Relaxed structures from a DFT study of these cases:
- the reaction O-H* + MoCl5 → O-MoCl4* + HCl at a full inhibitor layer of bis(dimethylamino)dimethylsilane (bound by SiMe2(NMe2)2 + H* → SiC4H12N* + C2H7N; 2.1 per nm²), less one molecule per cell, on amorphous SiO2 with 4.1 OH per nm²
- MoCl5 adsorbed on a full inhibitor layer of bis(dimethylamino)dimethylsilane (bound by SiMe2(NMe2)2 + H* → SiC4H12N* + C2H7N; 2.1 per nm²), less one molecule per cell, on amorphous SiO2 with 4.1 OH per nm²
- the reaction O-[C4H12NSi]* + MoCl5 → O-MoCl4* + [C4H12NSi]Cl at a full inhibitor layer of bis(dimethylamino)dimethylsilane (bound by SiMe2(NMe2)2 + H* → SiC4H12N* + C2H7N; 2.1 per nm²), less one molecule per cell, on amorphous SiO2 with 4.1 OH per nm²
- the reaction O-[C4H12NSi]* + MoCl5 → O-MoCl4* + [C4H12NSi]Cl at a full inhibitor layer of bis(dimethylamino)dimethylsilane (bound by SiMe2(NMe2)2 + H* → SiC4H12N* + C2H7N; 2.1 per nm²) on amorphous SiO2 with 4.1 OH per nm²
- the reaction O-H* + MoCl5 → O-MoCl4* + HCl at a full inhibitor layer of bis(dimethylamino)dimethylsilane (bound by SiMe2(NMe2)2 + H* → SiC4H12N* + C2H7N; 2.1 per nm²) on amorphous SiO2 with 4.1 OH per nm²
- MoCl5 adsorbed on a full inhibitor layer of bis(dimethylamino)dimethylsilane (bound by SiMe2(NMe2)2 + H* → SiC4H12N* + C2H7N; 2.1 per nm²) on amorphous SiO2 with 4.1 OH per nm²

They can include metastable forms and reference structures, such as a clean host or a free molecule. Learned potentials proposed many of the starting structures, and made any amorphous part.

A slab (C8H34N2O60Si31), relaxed in r2SCAN+rVV10 with the first 34 atoms held:
135
Lattice="12.0481 0 0 -0.1842 12.0409 0 0 0 27.5" pbc="T T F"
H 6.495 8.504 6
H 1.397 2.37 6.221
H 5.891 4.253 6.189
H 11.44 11.547 6.235
O 0.269 11.591 6.618
O 0.771 2.226 6.933
O 8.161 3.645 7.092
H 10.633 4.226 7.212
Si 6.606 3.958 7.436
Si 6.571 8.685 7.449
Si 0.771 0.764 7.654
O 7.192 10.182 7.743
H 2.94 4.14 7.884
Si 9.444 3.98 8.027
O 5.941 2.668 8.148
O 7.549 7.546 8.092
O 5.076 8.57 8.086
O 2.237 0.405 8.21
O 6.488 5.182 8.481
O 9.145 0.083 8.704
O 11.695 0.874 8.784
O 9.067 5.368 8.81
O 3.884 10.753 8.875
O 9.703 2.679 8.951
Si 7.654 6.183 8.968
Si 7.948 10.878 9
Si 3.326 0.06 9.347
Si 10.2 1.178 9.301
Si 4.285 9.267 9.312
O 8.806 9.659 9.647
O 2.968 8.441 9.835
O 6.863 11.426 10.101
O 5.329 9.28 10.562
O 2.308 11.819 10.685
Si 3.018 4.295 9.33
O 3.01 5.889 9.472
O 4.473 1.164 9.662
Si 5.365 2.515 9.663
O 4.388 3.748 9.991
O 1.811 3.581 10.144
O 7.318 6.455 10.525
Si 2.847 7.024 10.578
O 6.557 2.634 10.772
O 10.342 1.076 10.899
Si 9.186 9.486 11.224
O 1.401 6.801 11.282
O 11.742 3.254 11.54
O 10.658 10.032 11.522
O 4.13 7.036 11.585
Si 1.312 3.306 11.663
O 9.008 7.972 11.736
Si 7.086 11.493 11.707
O 9.069 3.159 11.839
Si 10.489 2.317 11.924
Si 4.967 8.404 11.92
O 7.964 0.86 12.022
Si 7.601 2.424 11.992
Si 7.667 7.09 11.965
Si 2.004 0.28 12.141
O 8.143 10.351 12.109
O 1.97 1.917 12.217
O 0.316 11.814 12.357
O 6.403 7.964 12.518
O 1.703 4.579 12.623
Si 1.164 6.121 12.742
O 5.839 11.365 12.725
Si 11.413 10.611 12.831
O 3.992 9.257 12.877
O 7.968 5.972 13.07
O 11.704 6.118 13.345
O 2.738 11.604 13.268
O 10.769 1.802 13.409
O 0.24 9.354 13.351
O 7.063 2.787 13.472
H 9.306 3.863 13.571
O 1.933 7.172 13.732
H 5.018 5.625 13.787
O 10.369 11.247 13.915
Si 3.365 10.276 13.973
Si 1.136 8.466 14.37
H 7.983 10.418 14.42
Si 5.936 11.343 14.386
Si 10.297 0.719 14.526
O 9.311 4.215 14.471
Si 8.573 5.662 14.542
H 4.812 4.117 14.674
O 8.725 1.026 14.757
Si 7.363 1.91 14.845
C 4.739 5.203 14.757
O 6.184 0.81 14.938
H 0.982 2.637 14.878
H 3.696 5.476 14.93
Si 11.308 6.449 14.919
O 2.282 9.479 14.893
O 7.139 10.392 14.882
O 4.553 10.736 14.946
O 9.717 6.743 14.966
H 2.363 3.705 15.148
H 6.001 8.223 15.281
O 0.083 7.787 15.402
C 1.595 3.113 15.647
O 7.432 5.601 15.667
O 11.155 0.856 15.864
O 11.712 5.222 15.856
H 7.485 3.756 16.101
Si 5.828 5.905 16.082
H 2.097 2.315 16.199
O 7.265 2.815 16.162
C 5.667 7.741 16.202
H 11.168 1.731 16.355
H 4.626 8.026 16.372
Si 0.517 4.143 16.744
H 4.161 3.702 16.933
H 6.265 8.17 17.008
H 9.707 4.264 17.102
N 11.388 3.057 17.466
N 5.549 5.137 17.582
H 2.238 5.71 17.585
C 4.812 3.905 17.783
H 5.48 3.045 17.909
C 10.094 3.604 17.875
H 9.375 2.793 18.016
C 1.445 5.105 18.033
H 0.857 1.789 18.213
C 11.938 2.192 18.517
H 6.953 6.383 18.533
H 0.768 5.784 18.558
H 11.268 1.345 18.686
H 4.184 3.987 18.678
C 6.396 5.461 18.713
H 10.164 4.168 18.817
H 1.912 4.455 18.774
H 7.126 4.662 18.912
H 0.016 2.728 19.467
H 5.8 5.601 19.623

A slab (C8Cl5H34MoN2O60Si31, net moment 1 μB), relaxed in r2SCAN+rVV10 with the first 34 atoms held:
141
Lattice="12.0481 0 0 -0.1842 12.0409 0 0 0 27.5" pbc="T T F"
H 6.495 8.504 6
H 1.397 2.37 6.221
H 5.891 4.253 6.189
H 11.44 11.547 6.235
O 0.269 11.591 6.618
O 0.771 2.226 6.933
O 8.161 3.645 7.092
H 10.633 4.226 7.212
Si 6.606 3.958 7.436
Si 6.571 8.685 7.449
Si 0.771 0.764 7.654
O 7.192 10.182 7.743
H 2.94 4.14 7.884
Si 9.444 3.98 8.027
O 5.941 2.668 8.148
O 7.549 7.546 8.092
O 5.076 8.57 8.086
O 2.237 0.405 8.21
O 6.488 5.182 8.481
O 9.145 0.083 8.704
O 11.695 0.874 8.784
O 9.067 5.368 8.81
O 3.884 10.753 8.875
O 9.703 2.679 8.951
Si 7.654 6.183 8.968
Si 7.948 10.878 9
Si 3.326 0.06 9.347
Si 10.2 1.178 9.301
Si 4.285 9.267 9.312
O 8.806 9.659 9.647
O 2.968 8.441 9.835
O 6.863 11.426 10.101
O 5.329 9.28 10.562
O 2.308 11.819 10.685
Si 3.022 4.302 9.34
O 2.998 5.895 9.502
O 4.474 1.167 9.665
Si 5.376 2.515 9.673
O 4.397 3.752 9.989
O 1.82 3.602 10.176
O 7.29 6.471 10.509
Si 2.842 7.035 10.607
O 6.56 2.631 10.802
O 10.359 1.073 10.897
Si 9.198 9.465 11.209
O 1.417 6.804 11.359
O 10.699 9.971 11.43
O 11.757 3.257 11.578
O 4.125 7.056 11.612
Si 1.326 3.32 11.695
O 9.005 7.953 11.733
Si 7.111 11.493 11.707
O 9.098 3.16 11.832
Si 10.505 2.305 11.936
Si 7.651 7.085 11.95
Si 4.971 8.422 11.931
O 7.988 0.861 12.031
Si 7.633 2.429 12.01
Si 2.013 0.297 12.137
O 8.168 10.345 12.092
O 1.988 1.929 12.23
O 0.321 11.826 12.326
O 6.41 7.978 12.519
O 1.717 4.578 12.68
Si 11.428 10.592 12.732
O 5.871 11.367 12.734
Si 1.203 6.121 12.827
O 4.003 9.288 12.887
O 7.919 5.911 13.008
O 0.309 9.365 13.247
O 2.76 11.645 13.265
O 10.771 1.773 13.42
O 7.163 2.792 13.515
O 11.747 6.083 13.472
H 9.489 3.909 13.683
O 10.298 11.184 13.739
O 1.935 7.204 13.809
H 4.942 5.341 13.87
Si 3.398 10.329 13.976
Si 1.171 8.552 14.346
H 8.007 10.368 14.408
Si 5.983 11.354 14.395
Si 10.335 0.613 14.484
O 9.438 4.357 14.536
Si 8.548 5.72 14.488
O 8.801 1.003 14.834
O 9.615 6.934 14.761
Si 7.446 1.904 14.886
H 4.944 3.922 14.917
C 4.753 4.997 14.892
Si 11.186 6.643 14.899
O 2.292 9.561 14.896
O 7.171 10.383 14.884
O 6.252 0.817 14.953
H 5.845 8.141 14.989
O 4.582 10.782 14.951
H 3.697 5.169 15.108
H 0.983 2.509 15.447
O -0.001 7.996 15.36
O 7.436 5.645 15.625
O 11.314 0.502 15.716
H 2.615 2.932 15.969
C 5.591 7.763 15.98
H 7.57 3.76 16.14
Si 5.837 5.936 16.066
O 7.354 2.819 16.198
H 4.551 8.016 16.195
C 1.565 2.939 16.267
O 11.553 5.791 16.253
H 1.265 3.976 16.409
H 11.361 0.989 16.624
H 6.223 8.302 16.688
H 1.553 11.698 16.843
H 11.066 3.503 17.226
Cl 2.312 6.358 17.179
H 3.243 0.454 17.318
H 4.301 3.838 17.291
C 2.207 0.27 17.615
Mo 0.099 6.963 17.623
N 5.707 5.344 17.668
Si 1.328 1.888 17.773
H 9.749 2.502 17.847
N 11.655 1.629 17.998
C 10.785 2.811 18.02
Cl 9.93 7.612 17.972
C 4.944 4.194 18.094
Cl 0.782 9.067 18.101
H 7.106 6.759 18.348
H 5.601 3.368 18.397
H 2.043 11.746 18.547
C 6.528 5.912 18.717
H 10.208 0.371 18.855
H 4.305 4.453 18.942
H 11.674 11.79 18.933
C 11.252 0.651 19.015
H 10.838 3.334 18.98
H 7.238 5.17 19.106
Cl 2.038 2.835 19.48
Cl 0.142 5.901 19.582
H 5.91 6.255 19.556
H 11.353 1.058 20.027

A slab (C4Cl4H22MoNO60Si30, net moment 1 μB), relaxed in r2SCAN+rVV10 with the first 34 atoms held:
122
Lattice="12.0481 0 0 -0.1842 12.0409 0 0 0 27.5" pbc="T T F"
H 6.495 8.504 6
H 1.397 2.37 6.221
H 5.891 4.253 6.189
H 11.44 11.547 6.235
O 0.269 11.591 6.618
O 0.771 2.226 6.933
O 8.161 3.645 7.092
H 10.633 4.226 7.212
Si 6.606 3.958 7.436
Si 6.571 8.685 7.449
Si 0.771 0.764 7.654
O 7.192 10.182 7.743
H 2.94 4.14 7.884
Si 9.444 3.98 8.027
O 5.941 2.668 8.148
O 7.549 7.546 8.092
O 5.076 8.57 8.086
O 2.237 0.405 8.21
O 6.488 5.182 8.481
O 9.145 0.083 8.704
O 11.695 0.874 8.784
O 9.067 5.368 8.81
O 3.884 10.753 8.875
O 9.703 2.679 8.951
Si 7.654 6.183 8.968
Si 7.948 10.878 9
Si 3.326 0.06 9.347
Si 10.2 1.178 9.301
Si 4.285 9.267 9.312
O 8.806 9.659 9.647
O 2.968 8.441 9.835
O 6.863 11.426 10.101
O 5.329 9.28 10.562
O 2.308 11.819 10.685
Si 3.022 4.301 9.337
O 3.017 5.896 9.485
O 4.475 1.164 9.664
Si 5.373 2.514 9.669
O 4.393 3.747 9.992
O 1.815 3.608 10.169
O 7.297 6.469 10.513
Si 2.845 7.029 10.593
O 6.56 2.632 10.792
O 10.355 1.081 10.898
Si 9.194 9.474 11.214
O 1.408 6.79 11.315
O 10.685 9.997 11.454
O 11.751 3.256 11.569
O 4.124 7.051 11.605
Si 1.32 3.318 11.687
O 9.006 7.962 11.734
Si 7.103 11.491 11.708
Si 10.501 2.311 11.939
O 9.087 3.16 11.854
Si 4.966 8.418 11.928
O 7.993 0.855 12.007
Si 7.624 2.417 12
Si 7.654 7.09 11.953
Si 2.009 0.297 12.135
O 8.162 10.346 12.104
O 1.988 1.93 12.222
O 0.313 11.836 12.315
O 6.404 7.974 12.521
O 1.699 4.578 12.67
Si 11.449 10.591 12.748
O 5.867 11.379 12.742
Si 1.177 6.123 12.785
O 3.999 9.285 12.882
O 7.942 5.935 13.023
O 0.331 9.362 13.235
O 2.738 11.627 13.266
O 10.779 1.774 13.422
O 11.71 6.112 13.399
O 7.124 2.749 13.501
H 5.01 5.374 13.604
H 9.325 3.901 13.692
O 1.934 7.186 13.764
O 10.372 11.179 13.821
Si 3.37 10.308 13.976
Si 1.157 8.512 14.342
H 7.962 10.342 14.437
Si 5.949 11.344 14.404
Si 10.331 0.625 14.484
H 5.091 3.87 14.517
Si 8.507 5.739 14.531
O 9.287 4.31 14.567
C 4.804 4.919 14.577
H 3.728 4.978 14.747
O 8.775 0.957 14.767
Si 7.431 1.866 14.868
Si 11.217 6.615 14.884
O 9.633 6.884 14.858
O 2.283 9.519 14.895
O 7.118 10.351 14.899
O 6.222 0.806 14.974
O 4.55 10.772 14.953
H 5.657 8.146 15.116
O 0.01 7.931 15.338
O 7.354 5.812 15.625
O 11.231 0.611 15.806
Si 5.714 5.84 15.896
O 11.52 5.46 16.005
C 5.263 7.629 15.994
H 4.184 7.777 16.031
O 7.392 2.788 16.182
H 8.162 3.352 16.318
H 11.144 1.348 16.432
Cl 1.596 2.747 16.45
H 4.324 3.471 16.783
Cl 2.26 5.939 16.923
H 5.702 8.123 16.863
Mo 0.442 4.513 17.227
N 5.502 5.065 17.449
Cl 10.581 3.127 17.605
C 4.843 3.802 17.678
H 5.574 3.037 17.964
H 6.734 6.497 18.362
H 4.109 3.897 18.486
C 6.272 5.534 18.576
H 7.07 4.818 18.821
Cl 0.474 4.958 19.433
H 5.636 5.636 19.462

A slab (C8Cl5H34MoN2O60Si31, net moment 1 μB), relaxed in r2SCAN+rVV10 with the first 34 atoms held:
141
Lattice="12.0481 0 0 -0.1842 12.0409 0 0 0 27.5" pbc="T T F"
H 6.495 8.504 6
H 1.397 2.37 6.221
H 5.891 4.253 6.189
H 11.44 11.547 6.235
O 0.269 11.591 6.618
O 0.771 2.226 6.933
O 8.161 3.645 7.092
H 10.633 4.226 7.212
Si 6.606 3.958 7.436
Si 6.571 8.685 7.449
Si 0.771 0.764 7.654
O 7.192 10.182 7.743
H 2.94 4.14 7.884
Si 9.444 3.98 8.027
O 5.941 2.668 8.148
O 7.549 7.546 8.092
O 5.076 8.57 8.086
O 2.237 0.405 8.21
O 6.488 5.182 8.481
O 9.145 0.083 8.704
O 11.695 0.874 8.784
O 9.067 5.368 8.81
O 3.884 10.753 8.875
O 9.703 2.679 8.951
Si 7.654 6.183 8.968
Si 7.948 10.878 9
Si 3.326 0.06 9.347
Si 10.2 1.178 9.301
Si 4.285 9.267 9.312
O 8.806 9.659 9.647
O 2.968 8.441 9.835
O 6.863 11.426 10.101
O 5.329 9.28 10.562
O 2.308 11.819 10.685
Si 3.006 4.295 9.334
O 3.004 5.891 9.474
O 4.472 1.163 9.661
Si 5.364 2.516 9.667
O 4.376 3.744 9.989
O 1.795 3.6 10.165
O 7.302 6.468 10.515
Si 2.855 7.025 10.583
O 6.533 2.634 10.798
O 10.365 1.107 10.901
Si 9.195 9.474 11.212
O 1.426 6.796 11.318
O 10.684 10.004 11.452
O 11.737 3.278 11.6
O 4.143 7.038 11.583
Si 1.305 3.315 11.687
O 9.011 7.965 11.733
Si 7.106 11.491 11.708
O 9.046 3.167 11.806
Si 10.46 2.352 11.946
Si 4.98 8.404 11.919
O 7.985 0.857 11.99
Si 7.609 2.423 11.997
Si 7.671 7.077 11.957
Si 2.012 0.294 12.134
O 8.169 10.35 12.109
O 1.976 1.925 12.224
O 0.325 11.819 12.335
O 6.413 7.961 12.523
O 1.726 4.569 12.663
Si 11.463 10.567 12.746
Si 1.194 6.11 12.775
O 5.876 11.353 12.753
O 3.995 9.259 12.872
O 7.986 5.93 13.025
O 0.342 9.326 13.209
O 2.753 11.623 13.261
O 10.751 1.762 13.414
O 11.731 6.125 13.367
O 7.062 2.693 13.499
H 4.755 6.027 13.84
O 1.963 7.153 13.78
O 10.411 11.143 13.859
Si 3.368 10.289 13.959
H 5.096 4.33 14.164
Si 1.164 8.485 14.324
Si 10.293 0.611 14.441
H 7.893 10.189 14.355
Si 5.947 11.287 14.411
Si 8.537 5.765 14.542
C 4.743 5.26 14.617
O 8.722 0.847 14.704
O 9.227 4.321 14.711
Si 7.407 1.799 14.847
O 9.702 6.871 14.839
H 3.699 5.123 14.91
Si 11.28 6.555 14.893
O 2.275 9.51 14.882
O 7.109 10.283 14.904
O 6.197 0.742 15.012
O 4.544 10.714 14.956
O 0.045 7.912 15.345
H 8.762 3.74 15.351
O 7.351 6.026 15.592
O 11.157 0.821 15.798
H 1.954 3.521 15.845
O 11.66 5.408 15.941
Si 5.8 5.768 16.045
O 7.602 2.759 16.109
H 0.488 2.612 16.177
H 5.116 8.116 16.194
H 4.366 3.197 16.337
H 11.223 0.094 16.42
H 6.87 3.446 16.495
C 1.236 3.263 16.63
H 2.343 6.307 16.883
C 5.247 7.304 16.914
H 9.708 4.189 17.103
N 5.919 4.375 17.14
Si 0.472 4.834 17.215
C 4.713 3.552 17.307
H 1.762 2.708 17.405
H 10.656 2.753 17.5
H 4.307 7.179 17.453
H 6.005 7.631 17.629
C 1.656 6.162 17.723
H 3.903 4.098 17.799
H 10.045 6.173 17.831
H 4.951 2.68 17.921
C 10.215 3.658 17.907
H 1.157 7.118 17.888
H 7.42 5.298 18.297
C 6.538 4.672 18.442
N 11.257 4.556 18.494
H 2.24 5.908 18.607
H 9.488 3.39 18.672
C 10.556 5.851 18.743
H 6.853 3.742 18.92
H 11.257 6.621 19.048
H 5.844 5.189 19.113
Cl 11.804 1.63 19.528
H 9.818 5.716 19.532
Cl 2.302 3.528 19.957
Mo 0.046 3.62 20.613
Cl 0.391 5.805 21.156
Cl 9.866 3.686 21.257
Cl 0.603 2.765 22.634

A slab (C8Cl5H34MoN2O60Si31, net moment 1 μB), relaxed in r2SCAN+rVV10 with the first 34 atoms held:
141
Lattice="12.0481 0 0 -0.1842 12.0409 0 0 0 27.5" pbc="T T F"
H 6.495 8.504 6
H 1.397 2.37 6.221
H 5.891 4.253 6.189
H 11.44 11.547 6.235
O 0.269 11.591 6.618
O 0.771 2.226 6.933
O 8.161 3.645 7.092
H 10.633 4.226 7.212
Si 6.606 3.958 7.436
Si 6.571 8.685 7.449
Si 0.771 0.764 7.654
O 7.192 10.182 7.743
H 2.94 4.14 7.884
Si 9.444 3.98 8.027
O 5.941 2.668 8.148
O 7.549 7.546 8.092
O 5.076 8.57 8.086
O 2.237 0.405 8.21
O 6.488 5.182 8.481
O 9.145 0.083 8.704
O 11.695 0.874 8.784
O 9.067 5.368 8.81
O 3.884 10.753 8.875
O 9.703 2.679 8.951
Si 7.654 6.183 8.968
Si 7.948 10.878 9
Si 3.326 0.06 9.347
Si 10.2 1.178 9.301
Si 4.285 9.267 9.312
O 8.806 9.659 9.647
O 2.968 8.441 9.835
O 6.863 11.426 10.101
O 5.329 9.28 10.562
O 2.308 11.819 10.685
Si 3.005 4.295 9.335
O 2.999 5.891 9.477
O 4.471 1.164 9.661
Si 5.364 2.517 9.667
O 4.377 3.745 9.988
O 1.797 3.596 10.164
O 7.302 6.47 10.514
Si 2.852 7.026 10.585
O 6.534 2.634 10.797
O 10.366 1.107 10.901
Si 9.197 9.475 11.212
O 1.426 6.797 11.325
O 10.686 10.004 11.455
O 11.739 3.279 11.601
O 4.143 7.038 11.583
Si 1.307 3.313 11.687
O 9.013 7.966 11.731
Si 7.106 11.492 11.707
O 9.048 3.168 11.802
Si 10.461 2.354 11.944
Si 4.981 8.404 11.919
O 7.985 0.859 11.992
Si 7.61 2.425 11.995
Si 7.673 7.078 11.956
Si 2.014 0.292 12.136
O 8.17 10.351 12.109
O 1.976 1.923 12.225
O 0.327 11.815 12.341
O 6.414 7.959 12.523
O 1.734 4.567 12.661
Si 1.201 6.107 12.783
Si 11.462 10.565 12.751
O 5.877 11.355 12.752
O 3.999 9.258 12.874
O 7.994 5.929 13.019
O 0.336 9.322 13.22
O 2.757 11.622 13.261
O 10.752 1.762 13.412
O 11.744 6.11 13.39
O 7.065 2.699 13.497
H 4.8 5.961 13.792
O 1.97 7.154 13.782
O 10.406 11.144 13.859
Si 3.371 10.289 13.96
H 5.089 4.27 14.19
Si 1.168 8.483 14.33
Si 10.291 0.613 14.439
H 7.895 10.196 14.351
Si 5.948 11.292 14.411
Si 8.549 5.76 14.533
C 4.757 5.227 14.599
O 8.721 0.854 14.706
O 9.249 4.316 14.686
Si 7.405 1.805 14.845
O 9.708 6.872 14.839
H 3.706 5.132 14.885
Si 11.285 6.552 14.911
O 2.279 9.511 14.882
O 7.113 10.293 14.905
O 6.195 0.749 15.009
O 4.547 10.716 14.957
H 8.808 3.743 15.345
O 0.056 7.907 15.356
O 7.364 6.004 15.586
O 11.157 0.83 15.793
H 1.896 3.559 15.759
O 11.643 5.418 15.98
Si 5.805 5.766 16.024
O 7.601 2.762 16.111
H 5.213 8.138 16.09
H 0.489 2.584 16.158
H 4.324 3.246 16.39
H 11.167 0.139 16.458
H 6.879 3.44 16.489
C 1.235 3.258 16.579
C 5.251 7.336 16.832
H 2.394 6.21 17.031
H 9.633 4.29 17.142
N 5.913 4.403 17.151
Si 0.456 4.795 17.231
H 1.824 2.714 17.314
H 10.563 2.801 17.339
C 4.706 3.592 17.349
H 4.268 7.263 17.298
H 5.965 7.647 17.598
C 1.633 6.101 17.809
C 10.157 3.663 17.861
H 3.916 4.143 17.87
H 1.144 7.071 17.912
H 4.952 2.714 17.952
H 10.119 6.201 17.966
H 7.433 5.342 18.269
C 6.554 4.717 18.436
N 11.241 4.473 18.5
H 9.451 3.325 18.617
H 2.134 5.853 18.744
H 6.877 3.794 18.924
C 10.597 5.774 18.853
H 5.871 5.243 19.112
Cl 11.764 1.468 19.237
H 11.329 6.478 19.236
H 9.837 5.605 19.616
Cl 2.262 3.328 19.922
Mo -0.005 3.329 20.53
Cl 9.816 3.383 21.179
Cl 0.326 5.443 21.31
Cl 0.513 2.213 22.431

A slab (C8H34N2O60Si31), relaxed in r2SCAN+rVV10 with the first 34 atoms held:
135
Lattice="12.0481 0 0 -0.1842 12.0409 0 0 0 27.5" pbc="T T F"
H 6.495 8.504 6
H 1.397 2.37 6.221
H 5.891 4.253 6.189
H 11.44 11.547 6.235
O 0.269 11.591 6.618
O 0.771 2.226 6.933
O 8.161 3.645 7.092
H 10.633 4.226 7.212
Si 6.606 3.958 7.436
Si 6.571 8.685 7.449
Si 0.771 0.764 7.654
O 7.192 10.182 7.743
H 2.94 4.14 7.884
Si 9.444 3.98 8.027
O 5.941 2.668 8.148
O 7.549 7.546 8.092
O 5.076 8.57 8.086
O 2.237 0.405 8.21
O 6.488 5.182 8.481
O 9.145 0.083 8.704
O 11.695 0.874 8.784
O 9.067 5.368 8.81
O 3.884 10.753 8.875
O 9.703 2.679 8.951
Si 7.654 6.183 8.968
Si 7.948 10.878 9
Si 3.326 0.06 9.347
Si 10.2 1.178 9.301
Si 4.285 9.267 9.312
O 8.806 9.659 9.647
O 2.968 8.441 9.835
O 6.863 11.426 10.101
O 5.329 9.28 10.562
O 2.308 11.819 10.685
Si 3.008 4.296 9.334
O 3.019 5.893 9.467
O 4.473 1.161 9.661
Si 5.365 2.514 9.667
O 4.375 3.739 9.991
O 1.793 3.612 10.167
O 7.302 6.468 10.514
Si 2.858 7.023 10.578
O 6.534 2.627 10.799
O 10.348 1.097 10.901
Si 9.19 9.472 11.213
O 1.424 6.795 11.298
O 10.678 10.009 11.447
O 11.731 3.26 11.591
O 4.143 7.037 11.582
Si 1.297 3.319 11.686
O 9.008 7.964 11.737
Si 7.098 11.489 11.708
O 9.043 3.16 11.812
Si 10.453 2.34 11.949
Si 4.981 8.402 11.92
O 7.967 0.856 12.023
Si 7.602 2.426 12.007
Si 7.673 7.067 11.96
Si 2.008 0.3 12.13
O 8.163 10.349 12.11
O 1.981 1.932 12.222
O 0.314 11.839 12.324
O 6.413 7.951 12.526
O 1.693 4.577 12.665
Si 11.456 10.583 12.734
O 5.86 11.34 12.741
Si 1.167 6.123 12.757
O 3.995 9.255 12.874
O 7.992 5.908 13.015
O 0.35 9.355 13.198
O 11.694 6.174 13.314
O 2.736 11.62 13.263
O 10.745 1.751 13.417
O 7.053 2.72 13.504
H 4.758 5.896 13.743
O 1.943 7.159 13.765
O 10.407 11.156 13.851
Si 3.36 10.285 13.956
H 5.023 4.225 14.229
Si 1.149 8.491 14.313
H 7.875 10.176 14.338
Si 5.936 11.296 14.399
Si 10.276 0.612 14.459
Si 8.517 5.758 14.546
C 4.698 5.206 14.587
O 9.203 4.312 14.744
O 8.726 0.915 14.754
O 9.675 6.872 14.831
Si 7.385 1.831 14.855
H 3.644 5.14 14.865
Si 11.258 6.564 14.861
O 2.267 9.508 14.882
O 7.106 10.308 14.901
O 6.187 0.755 14.984
O 4.534 10.725 14.952
O 0.014 7.929 15.319
H 8.813 3.784 15.465
O 7.303 6.028 15.561
H 1.931 3.466 15.783
O 11.068 0.737 15.87
O 11.683 5.396 15.851
H 11.804 0.141 16.021
Si 5.74 5.804 15.992
H 5.182 8.186 15.963
H 0.458 2.565 16.104
O 7.519 2.766 16.148
H 4.184 3.375 16.499
H 6.813 3.45 16.477
C 1.203 3.218 16.56
C 5.184 7.408 16.731
H 2.381 6.166 16.962
N 5.841 4.487 17.168
Si 0.397 4.77 17.175
H 4.185 7.365 17.167
H 1.714 2.663 17.35
C 4.654 3.673 17.435
H 5.882 7.734 17.506
H 10.798 2.535 17.669
C 1.619 6.055 17.739
H 9.437 3.644 17.871
H 1.156 7.036 17.87
H 4.949 2.763 17.967
H 3.913 4.201 18.046
H 7.432 5.42 18.183
C 10.396 3.324 18.304
N 11.336 4.426 18.434
C 6.557 4.808 18.407
H 2.12 5.782 18.67
H 9.9 5.945 18.843
H 6.901 3.887 18.886
H 5.921 5.351 19.116
H 10.182 2.891 19.289
C 10.81 5.489 19.268
H 11.549 6.279 19.403
H 10.55 5.101 20.259
